Relaxed point defects in NaBiO3 (R-3)

Each is one defect in a periodic cell, named by the atoms that it adds and removes. Nearby atoms may have rearranged, and its site needn't be the most stable one. Unless it was free, the lattice is the bulk crystal's, which may come from another functional.

One Bi vacancy (Bi11Na12O36, charge -4, atomic moments summing to 0.8 μB), loosely relaxed in r2SCAN+rVV10:
59
Lattice="-2.7854 -8.0407 5.2345 -8.3562 1.6081 5.2345 -8.3562 -1.6081 -5.2345" pbc="T T T"
O -10.324 -1.309 -3.955
Bi -8.376 -4.589 -2.448
O -9.437 -6.275 -1.514
O -12.274 -1.454 -1.432
O -9.149 -3.303 -1.158
O -6.485 -1.432 -1.148
Na -5.54 -3.26 -0.413
Na -11.2 -3.214 -0.407
Na -8.35 -1.616 0.096
Na -11.167 -6.481 0.422
Na -13.96 -1.575 0.415
Na -2.748 -1.565 0.402
O -9.888 -8.055 1.273
O -15.974 -1.824 1.278
O -13.224 -6.463 1.393
O -15.808 -4.569 1.45
O -4.6 -4.591 1.441
O -12.827 -3.371 1.437
O -7.237 -3.38 1.441
O -10.437 -1.705 1.438
O -12.945 0.212 1.363
O -7.386 0.239 1.449
O -7.566 -6.531 1.481
O -10.212 -4.622 1.463
O -4.823 -1.714 1.46
Bi -8.355 -4.882 2.443
Bi -2.736 -4.799 2.442
Bi -11.173 0.027 2.416
Bi -5.517 0.04 2.429
Bi -14 -4.847 2.457
Bi -8.54 -8.173 2.782
Bi -13.72 -8.127 2.772
Bi -11.156 -3.221 2.784
Bi -5.579 -3.209 2.79
O -6.552 -8.259 3.715
O -14.619 -6.392 3.763
O -9.035 -6.329 3.827
O -3.498 -6.325 3.779
O -12.279 -4.643 3.83
O -6.702 -4.632 3.844
O -14.892 -3.47 3.814
O -9.32 -3.468 3.799
O -3.772 -3.479 3.827
O -11.826 -1.515 3.812
O -6.276 -1.497 3.789
O -9.49 0.137 3.783
O -12.21 -8.136 4.071
Na -16.674 -6.394 4.794
Na -11.113 -6.396 4.817
Na -5.628 -6.444 4.813
Na -8.36 -1.617 4.823
Na -13.918 -4.837 5.629
Na -8.359 -4.802 5.666
O -10.451 -4.922 6.644
O -10.07 -1.74 6.607
O -12.789 -6.549 6.676
O -7.26 -6.511 6.69
Bi -11.138 -6.436 8.035
O -9.319 -6.663 9.044

One interstitial Bi atom (Bi13Na12O36, charge +5), loosely relaxed in r2SCAN+rVV10:
61
Lattice="-2.7854 -8.0407 5.2345 -8.3562 1.6081 5.2345 -8.3562 -1.6081 -5.2345" pbc="T T T"
O -10.159 -1.291 -3.829
Bi -8.367 -1.602 -2.831
O -9.064 -3.15 -1.482
O -12.331 -1.401 -1.421
O -6.771 -1.428 -1.388
O -9.373 -6.172 -1.263
Na -11.167 -3.16 -0.76
Na -5.685 -3.115 -0.471
Na -13.968 -1.566 0.373
Na -8.344 -1.607 0.398
Na -2.765 -1.436 0.466
Na -11.114 -6.486 0.753
O -10.008 -4.558 1.244
O -10.509 -1.532 1.242
O -12.908 -3.479 1.257
O -7.361 0.301 1.348
O -9.954 -8.247 1.418
O -4.391 -4.686 1.43
O -15.83 -4.594 1.446
O -7.228 -3.419 1.408
O -4.844 -1.754 1.413
O -16.082 -1.723 1.361
O -7.652 -6.602 1.473
O -13.214 -6.501 1.481
O -12.98 0.184 1.504
Bi -11.145 -3.188 2.267
Bi -13.997 -4.863 2.443
Bi -8.289 -4.899 2.438
Bi -5.537 0.033 2.375
Bi -11.152 0.105 2.434
Bi -13.915 -8.047 2.829
Bi -16.635 -3.18 2.791
Bi -5.633 -3.14 2.792
Bi -8.389 -8.072 2.852
Bi -2.779 -4.851 2.956
O -12.125 -8.361 3.829
O -9.079 -6.285 3.818
O -6.692 -4.624 3.82
O -12.05 -4.531 3.789
O -14.802 -3.446 3.787
O -9.531 -3.357 3.795
O -11.812 -1.753 3.81
O -6.278 -1.439 3.753
O -9.521 0.068 3.775
O -6.565 -8.343 3.88
O -14.556 -6.318 3.872
O -3.417 -6.506 3.982
O -3.912 -3.48 3.982
Na -11.156 -6.609 4.763
Na -5.579 -6.437 4.834
Na -8.228 -1.544 4.784
Na -16.672 -6.478 4.855
Bi -11.14 -3.219 5.23
Na -14.057 -4.886 5.686
Na -8.231 -4.92 5.699
O -7.154 -6.61 6.62
O -12.763 -6.498 6.686
O -10.467 -4.683 6.651
O -10.225 -1.906 6.668
Bi -11.131 -6.536 8.027
O -9.305 -6.618 8.959

O in place of one Na atom (Bi12Na11O37, charge +1), loosely relaxed in r2SCAN+rVV10:
60
Lattice="-2.7854 -8.0407 5.2345 -8.3562 1.6081 5.2345 -8.3562 -1.6081 -5.2345" pbc="T T T"
O -10.213 -1.368 -3.777
Bi -8.48 -1.617 -2.638
O -9.472 -6.318 -1.434
O -9.101 -3.185 -1.375
O -12.312 -1.4 -1.411
O -6.749 -1.311 -1.09
Na -5.577 -3.268 -0.358
Na -11.127 -3.17 -0.381
O -7.411 -1.136 0.28
Na -13.974 -1.646 0.42
Na -2.738 -1.637 0.419
Na -11.152 -6.442 0.474
O -7.138 0.113 0.886
O -13.276 -6.502 1.397
O -7.708 -6.497 1.395
O -10.214 -4.594 1.447
O -15.753 -4.529 1.393
O -7.156 -3.459 1.414
O -12.824 -3.367 1.417
O -4.765 -1.815 1.443
O -10.506 -1.723 1.422
O -4.585 -4.655 1.46
O -16 -1.62 1.534
O -13.059 0.225 1.486
O -10.037 -8.268 1.598
Bi -13.949 -4.803 2.431
Bi -8.379 -4.766 2.434
Bi -11.19 -0.06 2.432
Bi -5.478 -0.105 2.382
Bi -2.771 -4.813 2.462
Bi -13.976 -7.994 2.763
Bi -8.315 -7.939 2.787
Bi -5.564 -3.289 2.819
Bi -16.713 -3.22 2.797
Bi -11.172 -3.223 2.797
O -6.289 -1.533 3.745
O -6.517 -8.282 3.799
O -12.19 -8.207 3.816
O -14.688 -6.316 3.784
O -9.063 -6.3 3.812
O -12.315 -4.652 3.817
O -14.906 -3.462 3.813
O -9.359 -3.466 3.831
O -3.74 -3.478 3.839
O -11.862 -1.519 3.842
O -9.491 0.119 3.784
O -3.491 -6.317 3.873
O -6.738 -4.678 3.855
Na -11.198 -6.385 4.748
Na -16.753 -6.509 4.771
Na -5.594 -6.412 4.836
Na -8.351 -1.639 4.786
Na -13.975 -4.816 5.638
Na -8.374 -4.812 5.668
O -12.835 -6.632 6.639
O -7.249 -6.609 6.614
O -9.995 -1.794 6.643
O -10.494 -4.983 6.67
Bi -11.288 -6.374 8.057
O -9.409 -6.782 8.819

O in place of one Na atom (Bi12Na11O37, charge +3), loosely relaxed in r2SCAN+rVV10:
60
Lattice="-2.7854 -8.0407 5.2345 -8.3562 1.6081 5.2345 -8.3562 -1.6081 -5.2345" pbc="T T T"
O -10.175 -1.325 -3.754
Bi -8.354 -1.627 -2.7
O -9.475 -6.294 -1.494
O -9.066 -3.176 -1.439
O -6.661 -1.421 -1.416
O -12.202 -1.424 -1.335
Na -5.62 -3.191 -0.467
Na -11.073 -3.27 -0.434
Na -11.144 -6.427 0.418
Na -13.929 -1.642 0.51
Na -2.728 -1.575 0.492
O -8.548 -1.31 0.862
O -15.727 -4.534 1.341
O -9.759 -1.505 1.337
O -10.043 -8.253 1.385
O -13.241 -6.505 1.409
O -7.684 -6.541 1.39
O -4.585 -4.605 1.37
O -10.163 -4.529 1.399
O -7.199 -3.379 1.384
O -16.043 -1.666 1.402
O -4.835 -1.742 1.395
O -12.932 0.261 1.396
O -12.699 -3.366 1.459
O -7.871 -0.362 1.45
Bi -13.965 -4.825 2.41
Bi -8.333 -4.825 2.396
Bi -2.763 -4.779 2.395
Bi -5.368 -0.1 2.523
Bi -11.212 0.164 2.516
Bi -16.704 -3.204 2.733
Bi -13.876 -7.999 2.821
Bi -8.446 -7.998 2.763
Bi -5.55 -3.279 2.759
Bi -11.16 -3.423 2.901
O -11.733 -1.541 3.605
O -6.612 -8.216 3.832
O -14.67 -6.332 3.781
O -9.112 -6.278 3.768
O -6.714 -4.677 3.789
O -14.88 -3.465 3.76
O -9.288 -3.425 3.779
O -3.734 -3.43 3.755
O -6.256 -1.545 3.773
O -12.086 -8.257 3.855
O -3.55 -6.212 3.853
O -12.33 -4.763 3.87
O -9.556 0.231 3.876
Na -16.741 -6.465 4.755
Na -11.163 -6.451 4.821
Na -8.347 -1.571 4.777
Na -5.624 -6.394 4.87
Na -13.976 -4.825 5.606
Na -8.357 -4.816 5.668
O -9.992 -1.803 6.561
O -12.769 -6.583 6.662
O -7.258 -6.617 6.692
O -10.463 -5.018 6.705
Bi -11.27 -6.297 8.175
O -9.391 -6.811 8.858

O in place of one Na atom (Bi12Na11O37, charge -1), loosely relaxed in r2SCAN+rVV10:
60
Lattice="-2.7854 -8.0407 5.2345 -8.3562 1.6081 5.2345 -8.3562 -1.6081 -5.2345" pbc="T T T"
O -10.157 -1.392 -3.819
Bi -8.367 -1.613 -2.703
O -9.07 -3.189 -1.456
O -9.455 -6.273 -1.445
O -12.255 -1.478 -1.438
O -6.664 -1.414 -1.443
Na -11.08 -3.275 -0.44
Na -5.669 -3.156 -0.42
Na -11.15 -6.445 0.426
Na -13.924 -1.598 0.432
Na -2.767 -1.624 0.44
O -9.215 -1.806 0.963
O -10.55 -1.706 1.269
O -10.073 -8.206 1.417
O -13.263 -6.532 1.365
O -7.697 -6.503 1.374
O -15.745 -4.585 1.371
O -10.216 -4.596 1.45
O -4.559 -4.607 1.415
O -7.116 -3.468 1.372
O -12.817 -3.389 1.434
O -16.005 -1.67 1.421
O -4.825 -1.732 1.445
O -12.981 0.302 1.395
O -7.326 0.311 1.409
Bi -13.944 -4.856 2.419
Bi -8.357 -4.776 2.397
Bi -2.755 -4.843 2.438
Bi -5.565 -0.042 2.444
Bi -11.17 0.093 2.494
Bi -13.941 -8.067 2.736
Bi -8.404 -7.993 2.741
Bi -16.7 -3.219 2.731
Bi -5.549 -3.257 2.783
Bi -11.189 -3.265 2.877
O -12.15 -8.232 3.76
O -6.584 -8.222 3.81
O -14.662 -6.366 3.757
O -3.43 -6.354 3.819
O -9.072 -6.293 3.769
O -12.293 -4.75 3.83
O -6.701 -4.688 3.806
O -14.885 -3.484 3.774
O -3.735 -3.5 3.817
O -9.289 -3.43 3.795
O -6.248 -1.556 3.811
O -11.876 -1.494 3.829
O -9.466 0.172 3.83
Na -16.726 -6.442 4.788
Na -5.541 -6.428 4.781
Na -8.33 -1.594 4.772
Na -11.13 -6.562 4.855
Na -8.342 -4.86 5.618
Na -13.94 -4.811 5.641
O -7.231 -6.633 6.625
O -10.006 -1.797 6.609
O -12.78 -6.518 6.693
O -10.394 -4.92 6.663
Bi -11.096 -6.447 8.024
O -9.294 -6.721 9.078

O in place of one Na atom (Bi12Na11O37, charge +2, atomic moments summing to 0.9 μB), loosely relaxed in r2SCAN+rVV10:
60
Lattice="-2.7854 -8.0407 5.2345 -8.3562 1.6081 5.2345 -8.3562 -1.6081 -5.2345" pbc="T T T"
O -10.283 -1.369 -3.804
Bi -8.53 -1.662 -2.736
O -9.483 -6.326 -1.427
O -9.075 -3.173 -1.389
O -12.252 -1.387 -1.353
O -6.759 -1.325 -0.962
Na -11.099 -3.183 -0.37
Na -5.547 -3.321 -0.342
O -7.507 -1.104 0.212
Na -2.766 -1.657 0.381
Na -11.151 -6.452 0.478
Na -13.958 -1.631 0.453
O -7.164 0.021 0.845
O -13.282 -6.509 1.396
O -7.706 -6.455 1.357
O -10.219 -4.587 1.433
O -15.756 -4.548 1.394
O -12.815 -3.358 1.407
O -7.153 -3.371 1.43
O -10.471 -1.724 1.421
O -4.59 -4.651 1.466
O -4.781 -1.791 1.454
O -16.009 -1.653 1.494
O -13.054 0.251 1.47
O -10.024 -8.299 1.64
Bi -13.944 -4.79 2.42
Bi -8.385 -4.73 2.406
Bi -11.185 -0.062 2.413
Bi -2.768 -4.809 2.462
Bi -5.413 -0.113 2.477
Bi -13.962 -7.967 2.786
Bi -8.277 -7.894 2.753
Bi -5.559 -3.303 2.836
Bi -16.709 -3.247 2.804
Bi -11.173 -3.22 2.793
O -6.506 -8.271 3.783
O -12.137 -8.246 3.778
O -14.666 -6.3 3.802
O -9.079 -6.301 3.782
O -6.756 -4.694 3.832
O -12.319 -4.642 3.814
O -14.9 -3.457 3.812
O -9.359 -3.461 3.828
O -3.735 -3.467 3.839
O -11.88 -1.508 3.818
O -6.266 -1.533 3.779
O -9.501 0.119 3.796
O -3.507 -6.297 3.897
Na -11.22 -6.364 4.744
Na -16.747 -6.514 4.759
Na -5.619 -6.408 4.849
Na -8.344 -1.632 4.794
Na -13.954 -4.828 5.634
Na -8.396 -4.817 5.656
O -12.813 -6.641 6.634
O -9.992 -1.784 6.646
O -7.286 -6.62 6.662
O -10.496 -5.001 6.694
Bi -11.307 -6.357 8.094
O -9.412 -6.814 8.802

O in place of one Bi atom (Bi11Na12O37, charge +1, atomic moments summing to 1.7 μB), loosely relaxed in r2SCAN+rVV10:
60
Lattice="-2.7854 -8.0407 5.2345 -8.3562 1.6081 5.2345 -8.3562 -1.6081 -5.2345" pbc="T T T"
O -9.914 -1.537 -3.96
O -8.653 -1.879 -3.497
Bi -8.467 -4.749 -2.254
O -12.186 -1.452 -1.462
O -9.498 -6.341 -1.365
O -6.594 -1.521 -1.422
O -9.152 -3.167 -1.293
Na -11.214 -3.269 -0.43
Na -5.523 -3.26 -0.429
Na -8.242 -1.704 0.219
Na -2.772 -1.726 0.342
Na -11.212 -6.371 0.391
Na -13.995 -1.58 0.48
O -16.509 -1.354 1.157
O -13.35 -6.467 1.334
O -10.44 -1.722 1.337
O -4.601 -4.66 1.449
O -7.239 -3.485 1.427
O -12.833 -3.344 1.408
O -4.843 -1.764 1.426
O -7.33 0.222 1.382
O -12.996 0.288 1.449
O -7.93 -6.686 1.476
O -10.213 -4.641 1.471
O -15.775 -4.297 1.451
Bi -5.541 -0.061 2.429
Bi -11.108 -0.014 2.355
O -10.987 -7.579 2.478
Bi -8.396 -4.881 2.501
Bi -2.777 -4.875 2.478
Bi -13.98 -4.746 2.463
Bi -13.931 -8.005 2.712
Bi -11.149 -3.209 2.75
Bi -5.576 -3.269 2.779
Bi -8.281 -8.118 3.047
O -11.737 -7.883 3.476
O -11.819 -1.501 3.749
O -9.436 0.062 3.704
O -6.357 -8.281 3.796
O -3.421 -6.426 3.844
O -14.65 -6.336 3.759
O -6.72 -4.666 3.838
O -12.304 -4.636 3.791
O -9.376 -3.513 3.835
O -3.787 -3.546 3.839
O -6.22 -1.543 3.818
O -14.931 -3.463 3.885
O -8.92 -6.338 3.989
Na -5.537 -6.377 4.702
Na -16.643 -6.463 4.792
Na -8.405 -1.683 4.771
Na -11.009 -6.173 4.899
Na -14.012 -4.856 5.695
Na -8.262 -4.763 5.74
O -7.13 -6.721 6.568
O -12.745 -6.613 6.576
O -10.369 -4.938 6.702
O -10.028 -1.784 6.722
Bi -11.098 -6.49 8.002
O -9.267 -6.726 9.034

O in place of one Bi atom (Bi11Na12O37, charge +3, atomic moments summing to 1.7 μB), loosely relaxed in r2SCAN+rVV10:
60
Lattice="-2.7854 -8.0407 5.2345 -8.3562 1.6081 5.2345 -8.3562 -1.6081 -5.2345" pbc="T T T"
O -9.823 -1.909 -3.658
O -8.662 -2.25 -3.025
O -8.98 -2.998 -1.698
O -12.388 -1.567 -1.478
O -9.576 -6.253 -1.387
Na -5.463 -3.519 -0.584
Na -11.235 -3.252 -0.49
O -6.049 -1.347 -0.305
Na -2.729 -1.716 0.281
Na -11.148 -6.437 0.402
Na -13.984 -1.566 0.41
Na -8.31 -1.589 0.445
O -5.123 -1.432 0.792
O -10.231 -4.579 1.348
O -4.648 -4.554 1.318
O -15.702 -4.489 1.287
O -7.301 -3.509 1.29
O -10.536 -1.654 1.258
O -13.158 -6.568 1.429
O -12.869 -3.364 1.355
O -16.248 -1.616 1.434
O -7.44 0.39 1.36
O -7.918 -6.695 1.55
O -13.219 0.219 1.739
Bi -5.621 0.166 2.344
Bi -13.918 -4.86 2.393
Bi -8.462 -4.877 2.438
Bi -2.865 -4.823 2.427
Bi -11.157 0.015 2.376
O -10.514 -8.01 2.598
Bi -16.756 -3.369 2.729
Bi -5.696 -3.29 2.661
Bi -11.187 -3.18 2.673
Bi -13.856 -8.069 2.9
Bi -8.208 -8.014 3.25
O -6.327 -1.504 3.48
O -11.299 -8.153 3.63
O -9.395 -3.475 3.733
O -3.849 -3.386 3.661
O -11.801 -1.487 3.741
O -9.461 0.083 3.698
O -6.25 -8.173 3.839
O -14.675 -6.307 3.777
O -3.527 -6.303 3.83
O -6.767 -4.654 3.757
O -12.326 -4.563 3.782
O -14.987 -3.525 3.757
O -8.981 -6.254 4.043
Na -8.383 -1.678 4.657
Na -5.565 -6.246 4.824
Na -16.698 -6.425 4.85
Na -11.107 -6.127 4.895
Na -14.099 -4.847 5.673
Na -8.322 -4.783 5.711
O -12.844 -6.56 6.594
O -7.062 -6.594 6.63
O -10.036 -1.818 6.626
O -10.447 -4.88 6.705
Bi -11.199 -6.4 8.04
O -9.361 -6.648 9.045

O in place of one Bi atom (Bi11Na12O37, charge -1), loosely relaxed in r2SCAN+rVV10:
60
Lattice="-2.7854 -8.0407 5.2345 -8.3562 1.6081 5.2345 -8.3562 -1.6081 -5.2345" pbc="T T T"
O -9.699 -1.288 -3.918
O -8.354 -1.576 -3.378
Bi -8.452 -4.621 -2.329
O -9.469 -6.278 -1.448
O -12.221 -1.45 -1.406
O -9.231 -3.163 -1.27
O -6.53 -1.551 -1.22
Na -11.245 -3.264 -0.38
Na -5.467 -3.288 -0.375
Na -8.363 -1.596 0.111
Na -11.185 -6.507 0.445
Na -13.99 -1.557 0.432
Na -2.706 -1.537 0.418
O -16.266 -1.254 1.316
O -10.217 -8.56 1.35
O -7.927 -6.696 1.432
O -13.274 -6.45 1.431
O -15.778 -4.239 1.407
O -7.261 -3.489 1.436
O -10.435 -1.709 1.432
O -12.968 0.228 1.431
O -7.278 0.262 1.392
O -10.262 -4.652 1.492
O -4.615 -4.645 1.457
O -12.849 -3.316 1.452
O -4.791 -1.772 1.477
Bi -11.119 0.023 2.423
Bi -5.466 -0.03 2.44
Bi -8.422 -4.918 2.483
Bi -14.009 -4.753 2.474
Bi -2.757 -4.82 2.451
Bi -5.607 -3.268 2.797
Bi -11.166 -3.202 2.798
Bi -8.443 -8.212 2.923
Bi -13.766 -8.012 2.889
O -14.744 -6.304 3.733
O -6.476 -8.251 3.763
O -3.419 -6.372 3.795
O -6.739 -4.713 3.837
O -12.348 -4.587 3.849
O -9.358 -3.528 3.838
O -11.772 -1.483 3.838
O -6.272 -1.531 3.792
O -9.427 0.145 3.766
O -9.061 -6.4 3.872
O -3.811 -3.546 3.853
O -14.942 -3.406 3.851
O -12.166 -8.071 4.024
Na -5.512 -6.401 4.745
Na -16.731 -6.448 4.788
Na -11.135 -6.297 4.825
Na -8.424 -1.654 4.751
Na -14.045 -4.869 5.69
Na -8.246 -4.817 5.737
O -6.943 -6.754 6.616
O -12.769 -6.548 6.666
O -10.379 -4.903 6.654
O -10.049 -1.706 6.673
Bi -11.073 -6.451 7.992
O -9.238 -6.684 9.003

O in place of one Bi atom (Bi11Na12O37, charge -3), loosely relaxed in r2SCAN+rVV10:
60
Lattice="-2.7854 -8.0407 5.2345 -8.3562 1.6081 5.2345 -8.3562 -1.6081 -5.2345" pbc="T T T"
O -8.105 -1.723 -3.7
Bi -8.364 -4.583 -2.356
O -9.42 -6.277 -1.467
O -12.296 -1.453 -1.411
O -9.171 -3.25 -1.16
O -6.485 -1.523 -1.114
Na -5.482 -3.299 -0.36
Na -11.217 -3.216 -0.395
Na -8.378 -1.557 0.08
Na -13.854 -1.592 0.379
Na -2.785 -1.56 0.422
Na -11.161 -6.549 0.461
O -9.95 -8.738 1.248
O -2.117 0.324 1.269
O -7.851 -6.664 1.407
O -13.259 -6.422 1.376
O -15.756 -4.313 1.426
O -7.237 -3.478 1.426
O -15.906 -1.481 1.351
O -12.899 0.198 1.404
O -10.246 -4.664 1.495
O -4.586 -4.599 1.467
O -12.815 -3.329 1.471
O -10.401 -1.715 1.456
O -4.854 -1.732 1.473
O -7.401 0.257 1.453
Bi -11.114 0.02 2.439
Bi -5.527 0.037 2.431
Bi -8.389 -4.923 2.458
Bi -13.973 -4.812 2.476
Bi -2.73 -4.772 2.477
Bi -13.76 -8.112 2.775
Bi -11.143 -3.213 2.807
Bi -5.6 -3.225 2.807
Bi -8.474 -8.246 2.887
O -6.517 -8.251 3.739
O -9.077 -6.386 3.829
O -14.645 -6.338 3.757
O -3.456 -6.31 3.825
O -6.721 -4.693 3.83
O -9.307 -3.487 3.814
O -11.777 -1.5 3.845
O -6.3 -1.515 3.797
O -9.463 0.163 3.81
O -12.287 -4.609 3.861
O -3.785 -3.483 3.855
O -14.882 -3.448 3.862
O -12.197 -8.074 4.005
Na -16.651 -6.479 4.753
Na -5.625 -6.428 4.824
Na -8.375 -1.573 4.817
Na -11.146 -6.361 4.854
Na -14.005 -4.856 5.673
Na -8.343 -4.708 5.7
O -12.791 -6.513 6.709
O -10.431 -4.877 6.672
O -10.016 -1.681 6.673
O -7.353 -6.427 6.761
Bi -11.121 -6.409 8.046
O -9.337 -6.705 9.081

O in place of one Bi atom (Bi11Na12O37, charge +2, atomic moments summing to 0.8 μB), loosely relaxed in r2SCAN+rVV10:
60
Lattice="-2.7854 -8.0407 5.2345 -8.3562 1.6081 5.2345 -8.3562 -1.6081 -5.2345" pbc="T T T"
O -9.628 -1.918 -3.821
O -8.577 -2.237 -3.122
O -8.98 -2.988 -1.72
O -9.615 -6.231 -1.357
O -12.489 -1.594 -1.428
Na -5.455 -3.548 -0.598
Na -11.268 -3.247 -0.475
O -6.04 -1.383 -0.293
Na -2.747 -1.691 0.284
Na -13.979 -1.586 0.412
Na -8.302 -1.569 0.398
Na -11.155 -6.49 0.476
O -5.131 -1.458 0.821
O -4.661 -4.563 1.308
O -15.743 -4.506 1.328
O -7.339 -3.537 1.254
O -10.524 -1.677 1.268
O -13.19 -6.557 1.444
O -10.247 -4.6 1.366
O -12.891 -3.37 1.389
O -16.127 -1.694 1.444
O -7.909 -6.689 1.537
O -13.15 0.218 1.685
Bi -13.946 -4.893 2.409
Bi -8.465 -4.886 2.449
Bi -2.886 -4.793 2.44
Bi -11.134 0.004 2.37
Bi -5.643 0.158 2.398
O -10.396 -7.954 2.487
Bi -5.73 -3.266 2.616
Bi -11.202 -3.2 2.686
Bi -16.768 -3.348 2.766
Bi -13.838 -8.113 2.979
Bi -8.204 -8.037 3.223
O -6.463 -1.533 3.445
O -11.193 -7.971 3.525
O -3.885 -3.325 3.62
O -6.758 -4.635 3.741
O -9.415 -3.49 3.745
O -11.79 -1.49 3.745
O -9.456 0.088 3.699
O -6.241 -8.177 3.828
O -14.687 -6.332 3.796
O -3.564 -6.282 3.831
O -12.345 -4.561 3.806
O -14.998 -3.551 3.787
O -8.936 -6.255 4.056
Na -8.41 -1.689 4.704
Na -16.699 -6.43 4.843
Na -5.605 -6.223 4.859
Na -11.079 -6.094 4.896
Na -14.114 -4.862 5.659
Na -8.293 -4.812 5.733
O -10.22 -7.619 6.595
O -12.838 -6.568 6.577
O -10.051 -1.785 6.649
O -7.051 -6.621 6.685
O -10.455 -4.848 6.719
Bi -11.217 -6.377 8.036
O -9.411 -6.628 9.075

O in place of one Bi atom (Bi11Na12O37, charge +4, atomic moments summing to 0.8 μB), loosely relaxed in r2SCAN+rVV10:
60
Lattice="-2.7854 -8.0407 5.2345 -8.3562 1.6081 5.2345 -8.3562 -1.6081 -5.2345" pbc="T T T"
O -9.938 -1.844 -3.531
O -8.709 -2.217 -2.906
O -9.002 -2.99 -1.643
O -12.235 -1.482 -1.547
O -9.544 -6.265 -1.392
Na -5.451 -3.544 -0.576
Na -11.24 -3.255 -0.497
O -6.071 -1.355 -0.317
Na -2.692 -1.71 0.283
Na -11.078 -6.466 0.421
Na -13.955 -1.551 0.403
Na -8.343 -1.593 0.464
O -5.129 -1.434 0.753
O -10.221 -4.552 1.327
O -4.624 -4.576 1.325
O -15.679 -4.489 1.282
O -7.281 -3.497 1.3
O -12.86 -3.371 1.335
O -10.557 -1.639 1.257
O -13.123 -6.606 1.406
O -7.435 0.373 1.353
O -7.955 -6.711 1.538
O -16.326 -1.502 1.494
O -13.231 0.214 1.752
Bi -5.606 0.145 2.309
Bi -8.461 -4.875 2.421
Bi -13.901 -4.85 2.382
Bi -2.838 -4.844 2.435
Bi -11.147 0.026 2.392
O -10.784 -7.913 2.747
Bi -16.754 -3.365 2.725
Bi -5.674 -3.326 2.671
Bi -11.175 -3.169 2.668
Bi -13.866 -8.06 2.754
Bi -8.218 -8.022 3.248
O -6.19 -1.501 3.514
O -11.671 -8.12 3.697
O -9.388 -3.48 3.726
O -3.832 -3.417 3.674
O -11.791 -1.488 3.749
O -9.442 0.086 3.717
O -6.262 -8.175 3.843
O -14.59 -6.38 3.755
O -6.777 -4.667 3.76
O -12.325 -4.567 3.762
O -14.991 -3.561 3.764
O -3.471 -6.324 3.852
O -9.028 -6.269 4.009
Na -8.336 -1.686 4.621
Na -5.531 -6.252 4.744
Na -16.653 -6.447 4.827
Na -11.134 -6.124 4.91
Na -14.085 -4.857 5.68
Na -8.344 -4.758 5.656
O -7.055 -6.613 6.538
O -12.837 -6.551 6.619
O -10.015 -1.825 6.622
O -10.425 -4.896 6.705
Bi -11.174 -6.413 8.042
O -9.298 -6.677 9.019

O in place of one Bi atom (Bi11Na12O37, charge -2, atomic moments summing to 0.9 μB), loosely relaxed in r2SCAN+rVV10:
60
Lattice="-2.7854 -8.0407 5.2345 -8.3562 1.6081 5.2345 -8.3562 -1.6081 -5.2345" pbc="T T T"
O -10.318 -1.266 -3.987
O -8.111 -1.685 -3.411
Bi -8.406 -4.62 -2.337
O -9.45 -6.287 -1.448
O -12.259 -1.448 -1.426
O -9.194 -3.204 -1.23
O -6.463 -1.493 -1.119
Na -5.474 -3.294 -0.371
Na -11.227 -3.242 -0.395
Na -8.371 -1.561 0.079
Na -13.89 -1.574 0.386
Na -2.77 -1.565 0.417
Na -11.182 -6.556 0.471
O -10.068 -8.697 1.321
O -7.877 -6.676 1.418
O -13.287 -6.421 1.384
O -15.774 -4.287 1.426
O -7.252 -3.475 1.426
O -10.419 -1.712 1.439
O -15.994 -1.373 1.388
O -12.931 0.214 1.425
O -7.36 0.253 1.428
O -10.255 -4.662 1.488
O -4.601 -4.619 1.463
O -12.835 -3.321 1.464
O -4.829 -1.749 1.475
Bi -11.112 0.019 2.434
Bi -5.511 0.01 2.429
Bi -8.405 -4.912 2.464
Bi -13.989 -4.788 2.479
Bi -2.749 -4.797 2.469
Bi -13.757 -8.072 2.802
Bi -11.156 -3.21 2.798
Bi -5.605 -3.241 2.801
Bi -8.438 -8.213 2.906
O -6.481 -8.238 3.745
O -14.681 -6.328 3.748
O -9.072 -6.385 3.838
O -3.447 -6.342 3.811
O -6.734 -4.696 3.827
O -9.331 -3.498 3.819
O -11.775 -1.493 3.838
O -6.288 -1.52 3.796
O -9.443 0.154 3.793
O -12.132 -8.073 3.928
O -12.314 -4.596 3.856
O -3.799 -3.511 3.854
O -14.913 -3.435 3.864
Na -16.678 -6.47 4.77
Na -5.581 -6.412 4.79
Na -11.146 -6.342 4.832
Na -8.396 -1.615 4.787
Na -14.015 -4.862 5.685
Na -8.304 -4.75 5.72
O -7.208 -6.554 6.679
O -12.776 -6.543 6.677
O -10.411 -4.887 6.663
O -10.027 -1.697 6.678
Bi -11.102 -6.428 8.019
O -9.295 -6.69 9.042
